Relaxed surfaces of Li3TaO4 (P2/c)

Miller indices refer to the conventional cell with roughly a = 6.0 Å, b = 6.0 Å, c = 12.7 Å, beta = 103.6°. A slab's termination, or an adsorbate's site, needn't be the most stable one. Unless it was free, the lattice is the bulk crystal's, which may come from another functional.

A (100) slab (36 Li, 48 O and 12 Ta atoms), relaxed in r2SCAN with the first 36 atoms held:
96
Lattice="5.9831 0 0 0 12.7717 0 0 0 26.5802" pbc="T T F"
Li 0.747 6.369 11.393
Li 5.236 12.755 11.393
Ta 3.726 6.3 11.534
Ta 2.257 12.686 11.534
O 3.822 4.322 11.707
O 2.161 10.708 11.707
O 0.68 4.17 11.775
O 5.303 10.555 11.775
Li 3.729 2.328 12.274
Li 2.254 8.713 12.274
Li 0.749 2.286 12.561
Li 5.234 8.671 12.561
O 3.674 0.148 12.748
O 0.833 0.255 12.728
O 2.309 6.534 12.748
O 5.15 6.64 12.728
Li 1.993 4.596 13.29
Li 5.33 4.596 13.29
Li 0.653 10.982 13.29
Li 3.99 10.982 13.29
O 2.309 2.659 13.832
O 3.674 9.045 13.832
O 5.15 2.552 13.853
O 0.833 8.938 13.853
Li 5.234 0.521 14.019
Li 0.749 6.907 14.019
Li 2.254 0.479 14.306
Li 3.729 6.865 14.306
O 0.68 5.023 14.805
O 5.303 11.409 14.805
O 3.822 4.87 14.873
O 2.161 11.256 14.873
Ta 3.726 2.893 15.047
Ta 2.257 9.278 15.047
Li 0.747 2.823 15.187
Li 5.236 9.209 15.187
Li 0.656 2.249 7.582
Li 5.327 8.635 7.582
O 2.181 1.162 8.019
O 3.802 7.547 8.019
O 5.161 1.106 8.101
O 0.822 7.492 8.101
Li 3.765 5.52 8.646
Li 2.218 11.905 8.646
Li 0.782 5.651 8.745
Li 5.201 12.037 8.745
O 0.662 3.677 8.96
O 5.321 10.063 8.96
Ta 3.639 1.568 9.081
O 3.781 3.513 9.067
Ta 2.344 7.954 9.081
O 2.202 9.899 9.067
Li 0.688 1.305 9.561
Li 5.295 7.691 9.561
O 2.344 6.061 9.913
O 3.639 12.447 9.913
O 5.177 5.816 10.001
O 0.806 12.202 10.001
Ta 5.431 3.832 10.38
Li 2.258 3.871 10.373
Ta 0.552 10.218 10.38
Li 3.725 10.257 10.373
O 2.3 1.749 10.779
O 5.132 1.952 10.758
O 3.683 8.135 10.779
O 0.851 8.338 10.758
O 0.851 0.855 15.822
O 3.683 1.057 15.801
O 5.132 7.241 15.822
O 2.3 7.443 15.801
Li 2.258 5.321 16.207
Ta 5.431 5.36 16.2
Ta 0.552 11.746 16.2
Li 3.725 11.707 16.207
O 5.177 3.376 16.579
O 0.806 9.762 16.579
O 2.344 3.131 16.668
O 3.639 9.517 16.668
Li 5.295 1.502 17.019
Li 0.688 7.887 17.019
Ta 2.344 1.238 17.499
O 3.781 5.679 17.513
Ta 3.639 7.624 17.499
O 2.202 12.065 17.513
O 0.662 5.515 17.62
O 5.321 11.901 17.62
Li 0.781 3.541 17.835
Li 5.202 9.927 17.835
Li 3.765 3.673 17.934
Li 2.218 10.059 17.934
O 0.822 1.701 18.479
O 5.161 8.087 18.479
O 3.802 1.645 18.561
O 2.181 8.031 18.561
Li 5.327 0.558 18.998
Li 0.656 6.944 18.998

A (11-1) slab (54 Li, 72 O and 18 Ta atoms), relaxed in r2SCAN:
144
Lattice="8.4778 0 0 2.1413 12.6001 0 0 0 27.3046" pbc="T T F"
O 9.613 10.782 7.38
Li 3.19 10.783 7.466
Li 7.427 10.871 7.517
O 5.32 10.978 7.574
O 3.045 8.9 7.858
O 7.57 8.939 7.92
Li 5.507 9.033 7.963
O 1.288 7.076 8.08
Ta 9.459 9.077 8.108
Li 7.139 7.041 8.208
O 5.176 7.116 8.233
O 3.191 5.121 8.439
Li 1.06 5.118 8.502
Ta 3.314 6.991 8.497
Li 5.243 4.857 8.601
O 7.382 5.119 8.743
O 5.262 2.895 8.757
Li 7.468 3.052 8.859
Li 3.225 3.163 8.854
O 1.072 3.042 9.084
O 3.346 0.949 9.259
Li 0.807 1.057 9.342
O 7.286 1.056 9.3
Ta 5.229 11.596 9.312
Li 9.66 11.682 9.305
O 7.355 11.766 9.327
O 3.325 11.676 9.438
Ta 5.406 1.186 9.492
O 9.561 9.467 9.908
Li 7.406 9.412 9.991
Li 3.175 9.553 10.021
O 5.35 9.68 10.025
O 3.223 7.364 10.311
Li 5.322 7.53 10.389
O 7.442 7.381 10.486
Li 9.626 7.352 10.532
Ta 7.279 5.388 10.59
O 0.937 5.357 10.763
O 5.406 5.367 10.779
Ta 1.239 3.404 10.908
Li 3.412 5.456 10.967
O 3.108 3.475 11.07
O 7.567 3.506 11.088
O 5.311 1.445 11.316
Li 5.114 3.467 11.33
Li 3.202 1.257 11.447
Li 7.452 1.469 11.391
O 1.066 1.491 11.466
O 5.387 11.829 11.505
Li 3.096 12.005 11.551
Li 7.485 11.824 11.693
O 9.546 11.923 11.836
Li 9.725 9.899 11.861
O 7.331 9.801 12.026
O 3.316 9.883 12.015
Ta 5.198 9.975 12.132
Li 3.067 7.856 12.349
O 9.461 7.923 12.43
O 5.448 7.993 12.377
Ta 7.579 7.886 12.547
O 7.415 5.915 12.692
Li 1.042 5.693 12.84
Li 5.302 5.866 12.784
O 3.209 5.853 12.903
O 1.072 3.637 13.045
Li 3.257 3.739 13.114
Li 7.441 3.714 13.159
Li 5.117 1.691 13.333
O 5.315 3.691 13.324
O 7.571 1.644 13.521
O 3.09 1.671 13.497
Ta 1.203 1.755 13.634
Ta 9.449 12.281 13.67
O 3.081 12.391 13.783
O 7.562 12.364 13.807
O 5.337 10.344 13.981
Li 5.536 12.345 13.972
Li 3.211 10.321 14.146
Li 7.395 10.297 14.191
O 9.58 10.398 14.26
O 7.443 8.183 14.401
Li 5.35 8.169 14.521
Li 9.61 8.342 14.465
O 3.237 8.121 14.612
Ta 3.073 6.149 14.757
O 5.204 6.042 14.928
O 1.191 6.112 14.874
Li 7.585 6.18 14.955
Ta 5.454 4.06 15.172
O 3.321 4.234 15.279
O 7.336 4.152 15.29
Li 0.927 4.137 15.444
O 1.106 2.112 15.468
Li 3.167 2.211 15.611
Li 7.556 2.031 15.753
O 5.265 2.207 15.8
O 9.586 12.544 15.838
Li 5.308 0.178 15.857
Li 3.2 12.566 15.914
Li 5.538 10.569 15.974
O 5.341 12.591 15.989
O 3.085 10.529 16.217
O 7.544 10.56 16.234
Li 7.24 8.579 16.338
Ta 9.413 10.631 16.397
O 5.246 8.668 16.526
O 9.715 8.678 16.542
Ta 3.373 8.647 16.715
O 3.21 6.655 16.818
Li 9.503 6.683 16.772
Li 5.33 6.505 16.915
O 7.429 6.671 16.993
O 5.302 4.355 17.28
Li 7.477 4.483 17.284
Li 3.246 4.623 17.313
O 1.092 4.569 17.397
Ta 3.105 0.249 17.813
O 7.327 2.359 17.866
O 1.224 0.38 18.005
Li 7.704 0.378 17.963
O 5.165 0.487 18.045
O 3.297 2.269 17.978
Li 0.992 2.353 17.999
Ta 5.423 2.44 17.993
O 9.58 10.994 18.22
Li 3.184 10.983 18.446
Li 7.427 10.872 18.45
O 5.39 11.14 18.548
O 3.27 8.916 18.562
Li 5.409 9.179 18.704
Ta 7.338 7.044 18.808
Li 9.592 8.917 18.802
O 7.461 8.915 18.866
O 5.476 6.919 19.072
Li 3.513 6.995 19.097
Ta 1.193 4.958 19.196
O 9.364 6.96 19.225
Li 5.145 5.003 19.342
O 3.082 5.096 19.384
O 7.607 5.136 19.446
O 5.332 3.058 19.73
Li 3.225 3.164 19.788
Li 7.462 3.252 19.838
O 1.039 3.253 19.924

A (100) slab (36 Li, 48 O and 12 Ta atoms), relaxed in r2SCAN with the first 40 atoms held:
96
Lattice="5.9831 0 0 0 12.7717 0 0 0 27.5709" pbc="T T F"
O 3.822 3.467 11.539
O 0.68 3.62 11.471
O 2.161 9.853 11.539
O 5.303 10.005 11.471
Ta 3.726 1.489 11.712
Ta 2.257 7.875 11.712
Li 0.747 1.42 11.853
Li 5.236 7.806 11.853
O 5.138 5.823 12.498
O 2.32 6.035 12.462
O 0.845 12.209 12.498
O 3.663 12.42 12.462
Li 2.274 3.895 12.876
Ta 5.443 3.895 12.876
Ta 0.54 10.28 12.876
Li 3.709 10.28 12.876
O 2.32 1.754 13.29
O 5.138 1.966 13.254
O 3.663 8.14 13.29
O 0.845 8.352 13.254
Li 0.747 6.369 13.899
Li 5.236 12.755 13.899
Ta 3.726 6.3 14.039
Ta 2.257 12.686 14.039
O 3.822 4.322 14.213
O 2.161 10.708 14.213
O 0.68 4.17 14.281
O 5.303 10.555 14.281
Li 3.729 2.328 14.78
Li 2.254 8.713 14.78
Li 0.749 2.286 15.067
Li 5.234 8.671 15.067
O 0.833 0.255 15.234
O 5.15 6.64 15.234
O 3.674 0.148 15.254
O 2.309 6.534 15.254
Li 1.993 4.596 15.796
Li 5.33 4.596 15.796
Li 0.653 10.982 15.796
Li 3.99 10.982 15.796
Li 3.03 1.954 6.983
Li 2.954 8.34 6.983
O 3.71 3.608 7.2
O 2.273 9.994 7.2
O 2.191 0.43 7.49
O 3.792 6.816 7.49
Ta 3.664 5.123 8.226
Ta 2.319 11.509 8.226
Li 0.847 0.778 9.325
Li 5.136 7.164 9.325
O 5.094 5.143 9.449
O 0.889 11.529 9.449
O 2.286 4.962 9.456
O 3.697 11.348 9.456
Li 5.287 3.294 10.106
Li 0.697 9.68 10.106
Li 2.156 3.326 10.334
Li 3.827 9.712 10.334
Li 0.774 5.532 10.435
Li 5.209 11.918 10.435
O 5.188 1.235 10.521
O 0.795 7.62 10.521
O 2.258 1.351 10.55
O 3.725 7.736 10.55
Li 3.719 5.452 10.994
Li 2.264 11.838 10.994
O 5.142 2.6 16.288
O 0.841 8.985 16.288
Li 5.317 0.485 16.52
O 2.332 2.728 16.489
Li 0.666 6.871 16.52
O 3.651 9.114 16.489
Li 2.263 0.586 17.024
Li 3.72 6.972 17.024
O 0.708 4.983 17.178
O 5.276 11.369 17.178
Ta 3.871 2.872 17.62
Ta 2.112 9.258 17.62
Li 0.735 2.6 17.662
Li 5.248 8.986 17.662
O 3.671 4.845 17.961
O 2.312 11.231 17.961
O 0.734 0.701 18.203
O 5.249 7.087 18.203
O 3.649 1.227 18.424
O 2.334 7.613 18.424
Ta 5.648 5.269 18.66
Ta 0.335 11.654 18.66
O 5.372 3.277 18.983
Li 2.424 5.851 19.019
O 0.611 9.663 18.983
Li 3.559 12.237 19.019
Li 5.355 1.329 19.529
Li 0.628 7.715 19.529
O 0.812 5.731 20.002
O 5.171 12.117 20.002

A (001) slab (18 Li, 24 O and 6 Ta atoms), relaxed in r2SCAN:
48
Lattice="5.9831 0 0 0 6.0063 0 0 0 25.4644" pbc="T T F"
O 3.489 5.654 6.904
Li 5.33 0.43 7.045
O 0.774 1.852 6.999
Li 2.51 4.032 7.282
Li 5.398 3.177 7.434
Ta 2.346 0.977 7.561
O 3.574 2.382 7.557
O 0.872 5.199 7.634
O 2.16 0.708 9.459
O 5.349 3.704 9.506
Ta 0.552 5.148 9.521
Li 3.91 2.369 9.568
O 5.301 0.569 9.665
Li 0.579 2.105 9.743
O 2.237 3.885 9.74
Li 3.714 5.34 9.817
O 3.676 2.321 11.638
O 0.854 5.136 11.559
Li 2.196 0.722 11.657
Li 5.217 0.933 11.676
O 0.835 2.289 11.732
Ta 2.245 3.555 11.688
Li 5.247 3.657 11.821
O 3.675 5.152 11.809
Li 0.736 5.333 13.643
O 5.148 0.694 13.733
O 2.308 3.839 13.655
O 2.307 0.663 13.827
Li 0.766 2.051 13.788
Li 3.787 2.262 13.807
Ta 3.738 5.435 13.776
O 5.129 3.854 13.906
Li 2.269 3.65 15.648
Li 5.404 0.879 15.721
O 3.746 5.105 15.724
O 0.682 2.414 15.799
Li 2.074 0.615 15.896
Ta 5.431 3.842 15.943
O 3.823 2.276 16.005
O 0.634 5.286 15.958
O 5.111 3.791 17.83
O 2.409 0.602 17.907
Ta 3.637 2.007 17.903
Li 0.585 5.813 18.03
Li 3.473 4.958 18.182
Li 0.653 2.554 18.419
O 5.209 1.132 18.466
O 2.494 3.337 18.56

A (110) slab (54 Li, 72 O and 18 Ta atoms), relaxed in r2SCAN:
144
Lattice="8.4778 0 0 -2.114 12.5955 0 0 0 27.4409" pbc="T T F"
O 8.036 1.551 7.102
O 2.933 2.022 7.193
Li 4.771 2.113 7.219
Ta 1.144 2.167 7.769
Li 3.226 4.041 7.843
O 5.303 3.774 8.004
O 0.948 3.987 7.981
Li 7.447 4.238 7.961
O 7.353 6.117 8.143
Li 1.014 5.875 8.332
Li 5.266 6.034 8.311
O 3.146 5.923 8.486
Li 2.952 7.894 8.727
O 0.911 7.971 8.706
O 5.437 7.98 8.663
Li 7.375 0.989 8.942
Ta -0.963 7.819 8.897
O -1.276 9.801 8.857
O 3.298 9.805 9.029
Li 1.315 9.865 8.998
O 5.296 11.745 9.167
Ta 5.172 9.878 9.277
Li -1.108 11.786 9.291
O 1.059 11.796 9.449
Li 3.146 11.852 9.38
O 1.103 1.45 9.498
Li 3.179 1.366 9.665
O 5.315 1.449 9.729
Ta 5.457 3.441 9.85
O 3.306 3.532 10.039
O 7.313 3.572 10.018
Li 0.822 3.481 10.231
Ta 3.036 5.473 10.306
O 5.165 5.352 10.41
O 1.158 5.457 10.481
Li -0.902 5.457 10.668
O -1.051 7.496 10.722
O 3.21 7.392 10.895
Li 5.34 7.376 10.87
Li 1.072 7.589 10.855
O 5.304 9.601 11.1
Li 3.143 9.543 11.187
Li -1.11 9.525 11.299
O 1.06 9.612 11.279
Ta 0.911 11.606 11.299
Li 0.775 1.06 11.425
O -0.974 11.622 11.43
O 3.063 11.665 11.423
O 3.318 0.916 11.724
Li 5.495 11.566 11.656
O 7.325 0.943 11.829
Ta 5.46 0.977 11.878
O 5.3 2.954 11.933
Li 3.187 2.964 12.047
Li 7.472 3.046 12.031
O 1.047 2.947 12.186
O 3.184 5.242 12.428
Li 5.28 4.972 12.455
Li 1.018 5.228 12.49
O 7.405 5.131 12.605
Li 7.257 7.181 12.823
O 5.216 7.233 12.899
O 1.199 7.276 12.91
Ta 3.338 7.143 12.994
Li 5.484 9.226 13.126
O 3.061 9.106 13.199
O -0.94 9.154 13.256
Ta 0.941 9.198 13.4
O 1.08 11.168 13.391
Li 3.198 11.161 13.534
Li -1.112 11.339 13.538
O 5.294 0.733 13.741
O 5.325 11.154 13.7
Li 3.253 0.548 13.903
Li 7.421 0.726 13.907
Ta 1.2 2.689 14.041
O 1.061 0.719 14.05
O 3.082 2.733 14.185
O 7.558 2.781 14.242
Li 5.135 2.66 14.315
Ta 7.281 4.744 14.447
O 0.942 4.611 14.531
O 5.404 4.654 14.542
Li 3.363 4.706 14.618
O 3.214 6.756 14.836
O -1.042 6.645 15.013
Li 1.123 6.658 14.951
Li 5.34 6.915 14.986
O 1.094 8.94 15.255
Li 3.147 8.841 15.41
Li -1.045 8.923 15.394
O 5.319 8.933 15.508
O 3.295 10.944 15.612
Ta 5.159 10.91 15.563
O -1.176 10.971 15.717
Li 5.124 0.321 15.785
O 7.556 0.222 16.018
O 3.115 0.265 16.011
Li 1.367 10.827 16.016
Ta 1.231 0.281 16.142
Li 3.251 2.361 16.142
O 1.082 2.275 16.162
O 5.315 2.286 16.34
Li 7.476 2.344 16.254
O 7.409 4.495 16.546
Li 1.07 4.298 16.586
Li 5.279 4.511 16.57
O 3.193 4.39 16.719
Li 3.043 6.43 16.772
O 0.984 6.43 16.96
O 5.454 6.535 17.031
Ta -0.894 6.414 17.135
Li 1.32 8.406 17.21
O 3.306 8.315 17.423
O -1.165 8.355 17.402
Ta 5.162 8.446 17.591
O 5.304 10.437 17.712
Li -1.037 10.521 17.776
O 1.038 10.437 17.943
O 1.082 0.091 17.992
Li 7.473 0.035 18.061
Li 3.249 0.101 18.15
Ta 5.447 2.008 18.164
O 5.323 0.142 18.274
Li 0.826 2.021 18.443
O 7.321 2.082 18.412
Ta 3.105 4.067 18.544
Li 3.244 10.898 18.499
O 3.417 2.085 18.584
O 1.23 3.916 18.735
Li 7.667 3.993 18.714
O 5.183 3.907 18.778
O 7.473 5.964 18.955
Li 5.353 5.852 19.13
Li 1.127 6.012 19.109
O 3.266 5.77 19.298
O 5.316 8.113 19.437
Li 3.172 7.649 19.48
O 1.193 7.9 19.46
Li -1.084 7.846 19.598
Ta 0.997 9.72 19.672
Li 5.848 9.774 20.222
O -0.792 9.865 20.248
O 2.583 10.335 20.339
